Relaxed structures from a DFT study of an O vacancy holding one H in amorphous In-Ga oxide (In:Ga = 2:1)

They can include metastable forms and reference structures, such as a clean host or a free molecule. Learned potentials proposed many of the starting structures, and made any amorphous part.

A periodic cell (Ga24HIn48O107, charge +1), relaxed in r2SCAN:
180
Lattice="13.1881 0 0 0 13.1881 0 0 0 13.1881" pbc="T T T"
In 2.455 0.847 0.189
In 8.298 0.999 0.235
O 7.586 7.42 0.31
O 11.959 10.619 0.357
In 0.773 11.182 0.384
O 2.809 11.943 0.373
O 10.228 12.912 0.51
O 10.601 8.207 0.557
O 2.453 6.905 0.816
Ga 8.856 8.639 0.833
Ga 4.462 11.201 0.77
O 8.147 10.329 0.938
O 3.856 3.815 1.016
Ga 0.617 7.006 0.988
In 11.875 0.943 1.066
In 10.045 4.07 1.09
O 0.703 0.376 1.248
O 6.368 2.012 1.348
O 11.883 3.054 1.293
Ga 0.237 4.025 1.411
O 7.523 4.822 1.4
O 0.409 8.76 1.523
Ga 11.773 9.296 1.635
O 9.015 2.428 1.845
O 5.632 8.199 1.929
O 3.584 0.907 2.042
O 12.881 5.768 2.002
O 7.792 13.058 1.964
In 9.451 11.859 2.206
Ga 7.142 3.309 2.43
In 7.101 6.678 2.352
O 5.245 11.355 2.423
In 5.784 0.26 2.454
In 3.627 7.531 2.481
O 0.711 11.267 2.62
O 8.403 8.314 2.683
O 1.361 3.631 2.784
O 10.012 5.332 2.784
H 4.5 5.941 2.776
O 3.098 9.488 2.813
In 6.811 9.954 2.839
In 3.394 2.903 2.938
O 10.936 10.487 2.914
O 10.98 0.223 2.992
In 1.925 13.055 3.105
O 11.653 8.068 3.196
O 5.438 3.534 3.43
Ga 11.5 6.237 3.377
In 1.084 9.317 3.502
In 9.69 1.755 3.709
O 1.908 7.25 3.916
O 8.462 10.779 3.881
In 12.197 11.933 4.045
In 9.881 8.861 4.059
O 7.956 3.12 4.156
In 1.332 5.189 4.2
O 6.937 5.816 4.17
Ga 3.916 10.298 4.242
Ga 5.055 5.235 4.365
O 0.39 0.195 4.51
O 5.71 0.674 4.462
O 2.663 1.506 4.513
O 3.157 11.925 4.472
O 3.243 4.436 4.586
O 10.641 3.336 4.729
In 8.935 4.994 4.686
O 12.565 5.553 4.74
O 5.618 9.772 4.661
O 9.973 6.833 5.021
O 8.851 0.457 5.103
O 0.087 10.278 5.115
In 6.202 2.542 5.265
O 4.639 6.844 5.37
O 2.815 9.554 5.633
In 4.061 0.2 5.687
Ga 1.196 1.243 5.79
In 8.997 11.583 5.785
O 11.094 11.854 5.918
In 2.76 7.483 5.952
O 5.499 4.405 6.072
O 9.829 9.435 6.055
Ga 11.374 2.933 6.319
Ga 6.302 9.573 6.353
O 1.614 5.733 6.539
O 7.216 8.035 6.48
In 1.565 11.079 6.467
Ga 8.838 1.221 6.741
O 12.457 1.449 6.748
O 4.545 2.022 6.668
In 3.394 3.799 6.654
In 12.7 6.23 6.679
In 11.805 9.933 6.744
O 7.183 11.147 6.727
O 1.558 2.768 6.803
O 8.218 5.402 6.777
In 6.153 6.259 6.796
O 2.14 13.085 6.812
In 9.231 7.511 6.908
O 7.267 2.096 7.08
O 12.944 8.216 7.205
O 9.86 2.629 7.31
O 12.152 4.18 7.508
O 4.81 12.496 7.552
O 9.36 12.96 7.718
O 12.982 11.376 7.845
O 10.932 6.642 7.939
O 2.941 7.667 8.005
In 11.562 12.954 7.962
In 8.309 3.804 8.145
O 5.415 9.671 8.156
Ga 6.293 11.574 8.336
In 5.616 1.711 8.423
In 0.252 2.622 8.428
O 2.4 10.634 8.426
O 3.827 4.703 8.488
Ga 3.583 9.228 8.665
O 10.983 9.454 8.674
In 2.145 5.854 8.786
O 5.837 6.615 8.835
In 3.08 12.714 8.811
O 8.68 8.218 8.92
Ga 11.363 5.102 9.019
Ga 12.116 7.955 9.016
O 13.145 6.117 9.202
O 6.526 0.022 9.405
O 6.591 3.416 9.374
O 12.145 1.3 9.494
O 3.868 1.395 9.548
O 9.511 4.936 9.456
O 7.801 10.898 9.48
In 6.684 8.342 9.605
Ga 9.581 10.088 9.658
O 1.227 12.961 9.675
O 8.924 1.991 9.831
O 1.512 3.602 9.766
O 10.542 11.933 9.843
In 8.662 13.009 9.75
Ga 9.23 6.734 9.938
In 0.544 10.95 9.854
O 0.158 8.914 10.004
In 5.295 5.095 10.197
O 11.863 4.045 10.47
O 3.522 8.795 10.455
O 4.104 11.713 10.49
O 10.901 7.212 10.581
Ga 2.85 2.475 10.693
In 10.702 2.394 10.941
O 7.683 6.673 10.857
Ga 0.085 0.596 10.979
Ga 7.659 2.801 10.993
O 2.138 6.165 10.967
In 0.41 4.894 11.174
In 5.324 0.035 11.287
O 3.926 3.867 11.327
In 1.533 8.108 11.277
O 6.362 9.311 11.379
O 9.508 9.989 11.534
Ga 3.51 10.318 11.514
O 12.923 12.018 11.587
O 1.471 1.66 11.691
O 6.643 4.169 11.822
O 8.527 12.698 11.81
O 6.706 1.517 11.902
O 1.663 10.119 11.87
In 10.824 11.679 12.04
O 11.885 1.237 12.142
O 4.918 6.288 12.132
In 7.564 10.864 12.075
O 4.04 1.373 12.224
O 9.138 2.864 12.358
Ga 11.144 7.032 12.394
O 13.015 6.932 12.46
In 7.931 5.564 12.573
In 3.168 5.263 12.83
O 10.057 5.578 12.815
In 5.572 8.076 12.848
O 5.826 11.957 12.891
In 5.267 2.915 12.954
O 1.129 4.419 13.046
O 4.165 9.604 13.108

A periodic cell (Ga24HIn48O107, charge +1), relaxed in HSE06:
180
Lattice="13.1881 0 0 0 13.1881 0 0 0 13.1881" pbc="T T T"
In 2.477 0.813 0.181
In 8.319 0.997 0.227
O 7.572 7.403 0.318
O 2.842 11.922 0.337
O 11.984 10.617 0.365
In 0.777 11.207 0.409
O 10.584 8.229 0.535
O 10.251 12.905 0.499
Ga 4.502 11.199 0.748
O 2.444 6.893 0.829
Ga 8.841 8.616 0.851
O 8.153 10.312 0.934
O 3.872 3.828 1.01
Ga 0.612 7.022 1.004
In 11.892 0.939 1.05
In 10.069 4.055 1.103
O 0.703 0.321 1.207
O 11.907 3.045 1.293
O 6.353 2.013 1.373
Ga 0.247 4.041 1.404
O 7.494 4.83 1.409
O 0.396 8.752 1.596
Ga 11.765 9.296 1.64
O 9.019 2.432 1.845
O 5.621 8.197 1.915
O 7.813 13.063 1.944
O 3.554 0.922 2.038
O 12.868 5.77 1.989
In 9.463 11.86 2.194
Ga 7.124 3.321 2.438
In 7.058 6.676 2.352
O 5.292 11.374 2.39
In 5.818 0.264 2.476
In 3.619 7.537 2.465
O 0.743 11.277 2.635
O 8.369 8.306 2.693
O 1.382 3.679 2.777
O 10.021 5.293 2.801
H 4.486 5.956 2.788
O 3.123 9.489 2.822
In 6.811 9.951 2.836
In 3.392 2.915 2.935
O 10.938 10.495 2.916
O 10.981 0.227 2.979
In 1.939 13.06 3.113
O 11.571 8.046 3.165
O 5.417 3.538 3.447
Ga 11.495 6.223 3.368
In 1.123 9.351 3.525
In 9.689 1.756 3.703
O 1.924 7.262 3.921
O 8.459 10.784 3.863
In 12.197 11.944 4.044
In 9.857 8.85 4.053
O 7.943 3.121 4.153
In 1.343 5.212 4.21
O 6.921 5.804 4.157
Ga 3.924 10.304 4.253
Ga 5.045 5.234 4.392
O 3.22 11.952 4.437
O 0.389 0.211 4.489
O 5.711 0.693 4.466
O 2.67 1.507 4.514
O 3.233 4.438 4.614
O 10.626 3.315 4.744
In 8.913 4.994 4.683
O 12.579 5.587 4.738
O 5.623 9.777 4.667
O 9.93 6.823 5.026
O 8.861 0.463 5.104
O 0.083 10.295 5.118
In 6.198 2.553 5.273
O 4.644 6.836 5.403
O 2.775 9.569 5.602
In 4.069 0.204 5.692
Ga 1.209 1.233 5.78
In 8.994 11.587 5.76
In 2.776 7.499 5.941
O 11.079 11.847 5.903
O 9.819 9.427 6.035
O 5.493 4.401 6.09
Ga 11.36 2.923 6.331
Ga 6.313 9.568 6.359
O 1.604 5.78 6.538
O 7.201 8.022 6.499
In 1.536 11.068 6.496
Ga 8.832 1.221 6.742
O 4.548 2.018 6.68
In 3.393 3.784 6.67
In 12.7 6.242 6.681
In 11.779 9.942 6.734
O 7.195 11.142 6.72
O 12.445 1.443 6.754
O 1.561 2.752 6.8
O 8.195 5.384 6.778
In 6.149 6.247 6.821
O 2.142 13.061 6.794
In 9.221 7.504 6.904
O 7.261 2.091 7.08
O 12.906 8.231 7.194
O 9.842 2.631 7.314
O 12.153 4.171 7.505
O 4.816 12.496 7.558
O 9.369 12.974 7.724
O 12.955 11.379 7.847
O 10.935 6.638 7.932
O 2.963 7.702 7.986
In 11.554 12.966 7.97
In 8.303 3.803 8.147
O 5.428 9.676 8.168
Ga 6.309 11.571 8.33
In 5.622 1.696 8.427
In 0.253 2.617 8.41
O 2.4 10.64 8.419
O 3.785 4.719 8.487
Ga 3.593 9.25 8.684
O 10.951 9.453 8.655
In 2.148 5.918 8.766
In 3.086 12.708 8.815
O 5.839 6.586 8.859
O 8.672 8.169 8.903
Ga 11.375 5.102 9.011
Ga 12.098 7.967 8.999
O 13.158 6.117 9.17
O 6.526 0.016 9.412
O 6.596 3.4 9.381
O 9.524 4.927 9.433
O 12.162 1.308 9.491
O 3.874 1.388 9.543
O 7.826 10.916 9.463
In 6.707 8.299 9.613
Ga 9.597 10.139 9.654
O 1.232 12.943 9.671
O 1.499 3.544 9.777
In 0.526 10.959 9.848
O 10.547 11.95 9.841
In 8.667 13.017 9.759
O 8.936 1.984 9.855
Ga 9.244 6.715 9.934
O 0.145 8.93 9.982
In 5.281 5.073 10.209
O 11.86 4.068 10.482
O 3.468 8.823 10.464
O 4.07 11.725 10.516
O 10.91 7.196 10.582
Ga 2.856 2.455 10.697
In 10.714 2.406 10.944
O 2.109 6.18 10.948
O 7.717 6.651 10.876
Ga 0.09 0.595 10.974
Ga 7.663 2.793 11.006
In 0.442 4.856 11.141
In 5.332 0.029 11.288
O 3.914 3.862 11.329
In 1.483 8.113 11.276
O 6.414 9.281 11.371
O 9.528 10.016 11.52
Ga 3.456 10.335 11.539
O 12.909 12.02 11.568
O 1.498 1.618 11.699
O 6.643 4.163 11.832
O 8.529 12.694 11.81
O 6.715 1.513 11.921
O 1.626 10.1 11.914
In 10.841 11.667 12.045
O 11.901 1.261 12.136
O 4.892 6.298 12.113
In 7.587 10.854 12.075
O 4.061 1.369 12.226
O 9.15 2.859 12.36
Ga 11.145 7.03 12.399
O 13.014 6.981 12.482
In 7.94 5.55 12.59
In 3.164 5.264 12.831
O 10.059 5.576 12.85
In 5.575 8.071 12.826
O 5.851 11.934 12.851
In 5.27 2.908 12.963
O 1.125 4.431 13.03
O 4.192 9.606 13.09

A periodic cell (Ga24HIn48O107, charge -1), relaxed in r2SCAN:
180
Lattice="13.1881 0 0 0 13.1881 0 0 0 13.1881" pbc="T T T"
In 2.593 0.622 0.144
In 8.239 1.032 0.247
O 10.109 12.96 0.322
O 7.549 7.405 0.36
O 11.825 10.708 0.526
In 0.685 11.149 0.508
O 10.594 8.212 0.625
O 2.339 6.828 0.789
O 2.7 11.806 0.806
O 3.764 3.681 0.92
Ga 8.834 8.578 0.939
In 11.849 0.893 1.034
Ga 0.519 7.027 1.005
O 8.192 10.304 0.983
Ga 4.122 10.654 0.985
In 9.996 4.048 1.099
O 0.68 0.298 1.207
O 6.304 1.968 1.322
O 11.808 3.003 1.331
Ga 0.144 3.994 1.287
O 7.561 4.804 1.404
O 0.375 8.785 1.551
Ga 11.739 9.296 1.726
O 8.972 2.379 1.832
O 3.561 0.873 2.05
O 7.73 13.026 1.964
O 12.934 5.737 2.093
In 9.409 11.822 2.123
In 7.018 6.7 2.327
In 3.663 7.565 2.298
O 5.656 8.289 2.306
In 5.68 0.19 2.416
Ga 7.069 3.288 2.373
O 5.216 11.276 2.402
O 1.312 3.572 2.619
H 4.465 5.877 2.645
O 3.14 9.589 2.604
O 10.085 5.322 2.775
O 8.422 8.297 2.774
O 0.584 11.219 2.75
O 10.887 0.151 2.931
In 3.312 2.849 2.877
In 6.804 9.947 3.009
O 10.854 10.49 2.979
In 1.853 13.012 3.063
O 5.354 3.501 3.349
O 11.699 8.116 3.277
Ga 11.456 6.303 3.553
In 1.083 9.303 3.574
In 9.569 1.667 3.693
O 1.951 7.263 3.766
In 1.246 5.242 3.904
O 8.443 10.853 3.994
O 7.884 3.095 4.085
O 6.903 5.764 4.123
In 9.873 8.923 4.145
Ga 3.913 10.338 4.141
In 12.119 11.907 4.121
Ga 4.906 5.203 4.186
O 5.669 0.675 4.423
O 0.321 0.196 4.508
O 2.585 1.493 4.471
O 3.11 4.445 4.47
In 8.961 4.939 4.542
O 3.079 11.922 4.495
O 10.582 3.242 4.671
O 12.628 5.59 4.821
O 5.563 9.976 4.824
O 10.054 6.83 4.949
O 4.626 6.907 5.09
In 6.138 2.574 5.211
O 13.179 10.26 5.222
O 8.909 0.627 5.34
O 2.602 9.492 5.32
In 4.01 0.242 5.657
Ga 1.147 1.256 5.777
In 2.803 7.465 5.833
O 5.391 4.473 5.949
In 8.974 11.733 5.9
O 11.072 11.863 6.034
Ga 11.369 2.865 6.222
O 7.354 8.154 6.189
O 9.884 9.424 6.154
In 6.299 6.374 6.286
Ga 6.403 9.678 6.432
In 1.538 11.136 6.397
O 8.329 5.433 6.485
O 4.492 2.104 6.586
In 3.291 3.894 6.59
O 1.765 5.776 6.598
O 12.399 1.426 6.767
O 1.492 2.797 6.768
O 2.091 13.137 6.826
In 12.846 6.076 6.854
In 9.29 7.475 6.861
In 11.804 9.926 6.912
O 7.246 11.227 6.929
Ga 8.884 1.462 6.993
O 7.254 2.298 7.044
O 12.702 8.061 7.282
O 12.174 4.133 7.364
O 9.908 2.971 7.455
O 4.885 12.664 7.516
O 9.45 13.148 7.848
O 3.217 7.727 7.869
In 7.73 4.212 8.03
O 13.034 11.349 7.991
O 10.618 6.309 8.126
O 5.534 9.562 8.145
In 11.606 12.919 8.064
O 2.588 10.696 8.156
In 5.549 1.579 8.323
In 0.228 2.684 8.436
O 6.488 6.002 8.392
O 3.715 4.681 8.483
Ga 10.722 4.456 8.613
Ga 3.696 9.317 8.586
Ga 6.222 11.55 8.577
O 8.651 8.215 8.846
In 3.162 12.683 8.8
In 2.297 6.124 8.856
O 11.065 9.397 8.878
O 0.159 6.168 9.098
Ga 12.278 7.899 9.19
O 6.665 0.129 9.35
O 3.742 1.463 9.422
O 6.474 3.211 9.413
O 12.377 1.176 9.511
O 9.109 4.716 9.563
In 6.652 7.84 9.63
O 7.831 10.89 9.62
Ga 9.486 9.914 9.672
O 1.424 3.598 9.845
Ga 9.456 6.669 9.768
O 0.522 8.778 9.941
In 8.681 12.944 9.873
O 9.036 1.855 10
In 5.229 4.888 9.952
O 10.512 11.916 9.953
O 1.522 12.708 10.005
O 11.766 3.963 10.108
In 0.671 10.828 10.082
O 4.823 11.574 10.059
O 3.454 9.164 10.381
Ga 2.774 2.496 10.604
O 5.052 6.836 10.572
O 11.039 7.211 10.595
Ga 7.757 2.918 10.93
O 8.076 6.864 10.94
Ga 0.202 0.547 11.035
In 10.761 2.392 11.042
In 0.23 5.077 10.979
O 2.162 6.248 11.05
O 3.905 3.805 11.338
O 6.238 9.123 11.348
Ga 4.62 10.159 11.407
In 5.726 13.091 11.375
In 1.882 8.26 11.536
O 9.521 9.891 11.572
O 12.858 12.038 11.645
O 6.64 4.301 11.741
O 1.619 1.58 11.751
O 6.797 1.684 11.916
O 7.89 12.595 11.887
In 10.857 11.534 12.042
O 1.423 10.13 12.066
In 7.557 10.564 12.108
O 12.063 1.365 12.179
O 4.269 1.072 12.261
O 9.187 2.972 12.399
Ga 11.112 7.072 12.426
In 8.016 5.594 12.543
O 12.947 6.897 12.499
In 5.275 7.419 12.628
O 5.394 11.377 12.701
In 2.951 5.116 12.826
O 10.116 5.574 12.84
In 5.25 2.868 12.855
O 0.914 4.372 12.859
O 3.998 9.179 13.028

A periodic cell (Ga24HIn48O107, charge -1), relaxed in HSE06:
180
Lattice="13.1881 0 0 0 13.1881 0 0 0 13.1881" pbc="T T T"
In 2.617 0.613 0.15
In 8.262 1.032 0.244
O 10.127 12.954 0.329
O 7.524 7.399 0.38
O 11.845 10.69 0.495
In 0.695 11.146 0.496
O 10.565 8.23 0.583
O 2.328 6.806 0.82
O 2.71 11.794 0.753
O 3.775 3.673 0.916
In 11.87 0.89 1.03
Ga 0.509 7.026 0.999
Ga 8.817 8.553 0.966
O 8.205 10.287 0.982
Ga 4.151 10.674 0.957
In 10.017 4.018 1.089
O 0.697 0.301 1.216
O 6.298 1.973 1.34
O 11.833 2.996 1.325
Ga 0.158 4.003 1.287
O 7.52 4.816 1.423
O 0.354 8.766 1.589
Ga 11.722 9.291 1.705
O 8.97 2.382 1.842
O 7.732 13.017 1.929
O 3.556 0.874 2.052
O 12.938 5.733 2.094
In 9.413 11.828 2.116
In 6.977 6.701 2.343
In 3.652 7.571 2.298
O 5.641 8.291 2.33
In 5.694 0.197 2.421
Ga 7.053 3.295 2.383
O 5.244 11.288 2.366
O 1.335 3.606 2.618
O 3.15 9.592 2.613
H 4.458 5.888 2.661
O 0.597 11.223 2.743
O 10.09 5.263 2.781
O 8.397 8.289 2.789
O 10.888 0.157 2.925
In 3.312 2.853 2.877
In 6.797 9.95 3.002
O 10.853 10.492 2.957
In 1.851 13.02 3.07
O 11.607 8.088 3.227
O 5.335 3.503 3.37
Ga 11.432 6.283 3.556
In 1.112 9.331 3.569
In 9.588 1.681 3.692
O 1.96 7.283 3.784
In 1.247 5.269 3.897
O 8.44 10.854 3.974
O 7.875 3.097 4.085
O 6.888 5.764 4.132
In 9.863 8.923 4.134
Ga 3.913 10.34 4.149
In 12.118 11.898 4.111
Ga 4.894 5.201 4.211
O 5.667 0.69 4.418
O 0.319 0.182 4.505
O 2.578 1.494 4.466
O 3.094 4.457 4.494
In 8.939 4.93 4.537
O 3.117 11.943 4.458
O 10.583 3.228 4.697
O 12.641 5.625 4.823
O 5.568 9.969 4.807
O 10.027 6.789 4.937
O 4.621 6.89 5.134
In 6.144 2.574 5.218
O 13.186 10.252 5.226
O 8.903 0.65 5.329
O 2.606 9.512 5.332
In 4.01 0.25 5.647
Ga 1.147 1.241 5.775
In 2.806 7.481 5.838
In 8.958 11.766 5.865
O 5.392 4.462 5.962
O 11.037 11.823 5.977
O 9.883 9.36 6.142
Ga 11.388 2.857 6.236
O 7.337 8.135 6.232
In 6.295 6.359 6.303
Ga 6.408 9.678 6.417
In 1.506 11.131 6.424
O 8.305 5.406 6.489
O 4.503 2.099 6.588
In 3.304 3.884 6.593
O 1.743 5.821 6.617
O 12.42 1.42 6.772
O 1.516 2.785 6.762
In 9.284 7.432 6.839
O 2.097 13.118 6.804
In 12.836 6.09 6.864
In 11.762 9.951 6.909
O 7.243 11.241 6.881
Ga 8.894 1.466 6.991
O 7.264 2.302 7.053
O 12.595 8.058 7.303
O 12.191 4.135 7.374
O 9.938 2.953 7.466
O 4.88 12.682 7.512
O 9.476 13.149 7.825
O 3.195 7.754 7.874
In 7.711 4.203 8.044
O 12.998 11.365 7.983
O 10.578 6.272 8.128
O 5.516 9.62 8.107
In 11.614 12.954 8.145
O 2.574 10.708 8.163
In 5.551 1.57 8.325
In 0.269 2.7 8.418
O 6.473 5.981 8.408
O 3.694 4.701 8.476
Ga 6.225 11.555 8.546
Ga 10.722 4.424 8.62
Ga 3.703 9.342 8.572
In 2.279 6.141 8.835
In 3.168 12.687 8.794
O 8.628 8.153 8.854
O 11.025 9.472 8.9
O 0.154 6.189 9.111
Ga 12.242 7.936 9.2
O 6.675 0.125 9.337
O 3.737 1.466 9.415
O 6.454 3.204 9.418
O 12.446 1.235 9.515
O 7.882 10.912 9.535
O 9.095 4.683 9.559
Ga 9.388 9.782 9.648
In 6.664 7.769 9.686
Ga 9.458 6.606 9.77
O 1.425 3.595 9.858
O 0.499 8.816 9.916
In 8.697 12.938 9.856
O 9.032 1.861 10.002
In 5.203 4.866 9.953
O 10.631 12.227 10.044
O 1.519 12.711 9.976
O 11.738 3.982 10.145
In 0.677 10.849 10.102
O 4.838 11.582 10.05
O 3.48 9.166 10.369
Ga 2.78 2.494 10.609
O 5.069 6.803 10.605
O 11.015 7.232 10.59
Ga 7.766 2.907 10.942
Ga 0.222 0.561 11.044
In 10.771 2.354 11.027
In 0.238 5.069 10.974
O 2.159 6.258 11.041
O 8.106 6.835 10.966
O 3.905 3.802 11.348
O 6.286 9.136 11.318
Ga 4.664 10.15 11.385
In 5.749 13.088 11.367
In 1.881 8.261 11.464
O 9.522 9.969 11.517
O 12.922 12.049 11.686
O 1.651 1.561 11.759
O 6.658 4.28 11.752
O 6.811 1.676 11.937
O 7.893 12.59 11.863
In 10.892 11.568 12.025
O 1.404 10.084 12.07
In 7.572 10.578 12.137
O 12.077 1.366 12.182
O 4.293 1.057 12.264
O 9.217 2.927 12.411
Ga 11.089 7.051 12.423
O 12.916 6.869 12.508
In 7.987 5.591 12.582
In 5.226 7.392 12.659
O 5.428 11.375 12.676
In 2.956 5.115 12.843
In 5.255 2.852 12.861
O 0.926 4.38 12.855
O 10.083 5.567 12.863
O 4.042 9.198 13.012

A periodic cell (Ga24In48O108), relaxed in r2SCAN:
180
Lattice="13.1881 0 0 0 13.1881 0 0 0 13.1881" pbc="T T T"
In 2.57 0.706 0.183
In 8.237 1.046 0.245
O 10.125 12.928 0.337
O 7.545 7.305 0.396
O 11.905 10.615 0.407
In 0.729 11.155 0.415
O 10.555 8.203 0.634
O 2.41 6.82 0.746
O 2.689 11.857 0.833
O 3.661 3.591 0.892
In 11.845 0.909 1.049
Ga 0.568 7.022 0.987
Ga 8.811 8.508 1.017
O 8.178 10.243 0.972
Ga 4.106 10.706 0.972
O 0.685 0.369 1.232
In 9.982 4.054 1.172
O 6.32 1.991 1.34
Ga 0.1 4.008 1.348
O 11.781 3.001 1.414
O 7.635 4.786 1.447
O 0.406 8.773 1.539
Ga 11.755 9.295 1.693
O 8.975 2.342 1.863
O 5.645 8.446 1.865
O 7.658 12.941 1.851
O 3.568 0.904 2.078
O 12.96 5.773 2.112
In 9.407 11.862 2.13
In 5.666 0.23 2.433
Ga 7.095 3.285 2.412
O 4.813 5.928 2.381
In 6.863 6.645 2.374
In 3.625 7.585 2.389
O 5.183 11.319 2.395
O 3.135 9.605 2.606
O 1.305 3.603 2.652
O 0.566 11.235 2.709
O 10.099 5.344 2.821
O 8.323 8.283 2.82
O 10.883 0.173 2.945
In 3.312 2.881 2.913
In 6.817 10.022 2.889
O 10.852 10.502 2.909
In 1.845 13.028 3.059
O 11.668 8.145 3.263
O 5.382 3.461 3.408
Ga 11.462 6.335 3.571
In 1.076 9.346 3.566
In 9.646 1.74 3.736
O 1.92 7.301 3.786
In 1.244 5.26 3.95
O 8.451 10.889 3.953
O 7.926 3.146 4.125
In 9.846 8.954 4.129
Ga 3.928 10.386 4.123
In 12.122 11.915 4.098
Ga 4.938 5.217 4.155
O 6.959 5.817 4.223
O 5.706 0.686 4.448
O 0.334 0.187 4.523
O 2.574 1.528 4.483
O 3.133 4.495 4.473
O 3.104 11.964 4.471
In 8.948 5.011 4.601
O 10.636 3.312 4.697
O 5.593 9.894 4.694
O 12.631 5.652 4.851
O 10.051 6.862 4.988
O 4.607 6.956 5.034
In 6.172 2.599 5.242
O 13.18 10.272 5.214
O 8.898 0.705 5.344
O 2.633 9.549 5.348
In 4.008 0.296 5.64
Ga 1.143 1.278 5.788
In 2.798 7.503 5.833
In 8.974 11.808 5.867
O 5.394 4.536 6.003
O 11.06 11.884 5.986
O 9.85 9.446 6.146
Ga 11.418 2.906 6.241
In 6.24 6.444 6.327
O 7.312 8.193 6.276
Ga 6.391 9.748 6.356
In 1.515 11.159 6.414
O 4.507 2.153 6.586
In 3.32 3.948 6.617
O 8.264 5.511 6.588
O 1.752 5.811 6.612
O 12.443 1.455 6.772
O 1.539 2.819 6.79
O 7.218 11.316 6.827
O 2.102 13.148 6.812
In 12.809 6.147 6.883
In 9.264 7.514 6.883
In 11.764 9.978 6.896
Ga 8.898 1.524 7.009
O 7.265 2.358 7.091
O 12.707 8.139 7.321
O 12.207 4.176 7.39
O 9.951 3.006 7.458
O 4.857 12.728 7.51
O 9.465 13.185 7.82
O 3.232 7.749 7.864
O 5.447 9.776 8.008
O 13.002 11.39 7.97
In 7.641 4.278 8.09
O 10.627 6.334 8.117
In 11.615 12.987 8.121
In 5.541 1.619 8.332
O 2.488 10.722 8.263
In 0.263 2.733 8.44
Ga 3.693 9.373 8.527
Ga 6.199 11.598 8.492
Ga 10.702 4.468 8.601
O 3.726 4.741 8.551
O 6.33 6.103 8.571
In 2.255 6.144 8.842
In 3.136 12.761 8.782
O 8.609 8.174 8.906
O 11.018 9.462 8.877
O 0.152 6.245 9.118
Ga 12.287 7.991 9.22
O 6.649 0.141 9.336
O 3.732 1.526 9.43
O 12.347 1.307 9.537
O 6.413 3.26 9.452
O 7.861 10.941 9.527
O 9.079 4.767 9.555
Ga 9.394 9.835 9.638
Ga 9.514 6.665 9.785
In 8.693 12.97 9.832
O 1.409 3.68 9.869
In 6.687 7.723 9.89
O 1.427 12.863 9.881
O 8.999 1.905 9.975
O 0.509 8.857 10.011
In 0.734 10.912 10.022
O 10.621 12.184 10.005
O 11.703 4.048 10.145
In 5.171 4.926 10.106
O 4.747 11.636 10.054
O 3.667 9.002 10.316
Ga 2.739 2.535 10.601
O 11.075 7.25 10.609
Ga 7.718 2.896 10.941
Ga 0.18 0.619 11.045
In 10.742 2.414 11.023
In 0.165 5.153 10.988
O 2.181 6.273 11.07
O 8.23 6.891 11.075
O 5.286 6.694 11.278
O 6.309 9.25 11.333
Ga 4.576 10.24 11.347
O 3.86 3.824 11.397
In 5.705 13.111 11.358
In 1.985 8.313 11.498
O 9.54 9.977 11.513
O 12.958 12.079 11.685
O 1.602 1.634 11.764
O 6.626 4.266 11.796
O 7.903 12.661 11.848
O 6.757 1.678 11.926
O 1.684 10.262 11.945
In 10.924 11.58 12.004
In 7.633 10.671 12.133
O 12.022 1.386 12.196
O 4.246 1.063 12.273
O 9.154 2.976 12.411
Ga 11.109 7.07 12.445
O 12.949 6.918 12.506
In 8.069 5.489 12.561
O 5.394 11.38 12.689
In 2.803 5.027 12.849
In 5.226 2.842 12.894
O 0.795 4.375 12.875
O 10.165 5.543 12.873
In 5.604 7.934 12.907
O 3.959 9.226 12.978
